Relaxed structures: In0.8125Ga0.1875As0.8125Sb0.1875/InAs on Al0.875Ga0.125Sb(001)

Each layer is strained to the substrate's lattice, and an alloy is one quasirandom cell.

Bulk In0.8125Ga0.1875As0.8125Sb0.1875, strained in its (001) plane (13 As, 3 Ga, 13 In and 3 Sb atoms), relaxed in r2SCAN+rVV10:
32
Lattice="8.7087 0 0 0 8.7087 0 0 0 12.0253" pbc="T T T"
In 4.471 4.422 0.65
In 8.608 4.409 0.622
In 4.396 8.653 0.747
In 8.677 8.667 0.722
As 2.167 0.015 2.199
Sb 2.17 4.339 2.203
As 6.558 4.449 2.288
As 6.554 8.613 2.285
In 6.542 2.156 3.739
In 2.069 6.622 3.748
Ga 6.611 6.551 3.652
In 2.177 2.087 3.847
Sb 4.464 6.555 5.17
As 8.566 6.565 5.175
As 4.393 2.129 5.315
As 8.676 2.143 5.319
In 8.597 4.403 6.712
In 4.466 4.308 6.792
In 8.665 8.656 6.816
In 4.379 0.017 6.899
Sb 2.16 4.434 8.34
As 6.552 4.442 8.387
As 2.154 8.622 8.356
As 6.544 8.624 8.383
Ga 6.533 6.556 9.748
In 6.544 2.163 9.778
Ga 2.179 6.618 9.815
In 2.167 2.091 9.879
As 4.383 6.571 11.106
As 8.685 6.572 11.103
As 4.4 2.153 11.308
As 8.665 2.152 11.304

A superlattice of the two layers (43 As, 4 Ga, 44 In and 5 Sb atoms), relaxed in r2SCAN:
96
Lattice="8.7087 0 0 0 8.7087 0 0 0 36.0586" pbc="T T T"
In 8.699 0.017 0.746
In 8.6 4.341 0.678
In 4.485 4.371 0.73
In 4.379 8.694 0.794
As 2.163 0.045 2.253
Sb 2.166 4.309 2.252
As 6.564 8.639 2.303
As 6.568 4.423 2.355
Ga 6.624 6.561 3.669
In 6.546 2.144 3.806
In 2.067 6.619 3.76
In 2.179 2.089 3.924
Sb 4.467 6.557 5.18
As 8.572 6.567 5.201
As 4.399 2.127 5.373
As 8.677 2.141 5.379
In 8.599 4.41 6.749
In 4.469 4.32 6.821
In 4.382 0.003 6.932
In 8.668 8.649 6.856
Sb 2.164 4.44 8.372
As 6.551 4.445 8.415
As 2.158 8.622 8.386
As 6.545 8.622 8.412
In 6.542 2.163 9.804
Ga 2.178 6.624 9.842
Ga 6.534 6.557 9.772
In 2.17 2.091 9.907
As 4.387 6.575 11.122
As 8.682 6.575 11.12
As 8.664 2.149 11.328
As 4.403 2.151 11.338
In 4.47 4.432 12.686
In 8.612 4.415 12.657
In 4.408 8.644 12.796
In 8.663 8.661 12.771
Sb 2.172 4.362 14.233
As 2.166 8.705 14.22
As 6.559 4.464 14.312
As 6.553 8.604 14.356
Ga 6.615 6.528 15.724
In 2.179 2.083 15.827
In 6.537 2.185 15.756
In 2.071 6.63 15.803
Sb 4.457 6.545 17.244
As 8.578 6.546 17.246
As 4.374 2.158 17.296
As 8.691 2.161 17.291
In 4.361 4.277 18.85
In 8.681 4.361 18.762
In 8.651 8.702 18.796
In 4.394 0.07 18.888
As 2.147 0 20.285
As 6.545 4.332 20.331
As 2.145 4.351 20.288
As 6.549 0.021 20.385
In 2.144 2.174 21.799
In 2.17 6.531 21.793
In 6.529 6.516 21.823
In 6.553 2.191 21.868
As 4.332 2.18 23.3
As 0.003 6.528 23.312
As 4.342 6.528 23.304
As 0.013 2.179 23.354
In 4.347 0.001 24.803
In 0.003 4.365 24.827
In 4.345 4.353 24.807
In 0.001 8.697 24.823
As 2.179 4.358 26.315
As 6.524 4.357 26.309
As 2.179 8.705 26.315
As 6.524 8.705 26.309
In 2.178 2.18 27.804
In 6.53 2.177 27.807
In 2.178 6.529 27.811
In 6.529 6.531 27.815
As 0.004 2.181 29.303
As 4.351 2.181 29.303
As 0.005 6.527 29.311
As 4.349 6.527 29.308
In 0.022 0.003 30.799
In 4.337 0 30.791
In 0.006 4.351 30.816
In 4.353 4.354 30.808
As 2.185 0.006 32.327
As 2.185 4.348 32.322
As 6.53 4.357 32.304
As 6.529 8.704 32.251
In 6.517 2.149 33.756
In 2.197 2.182 33.843
In 2.184 6.527 33.818
In 6.535 6.557 33.776
As 4.4 2.162 35.329
As 8.672 2.16 35.264
As 4.38 6.549 35.3
As 8.696 6.55 35.291
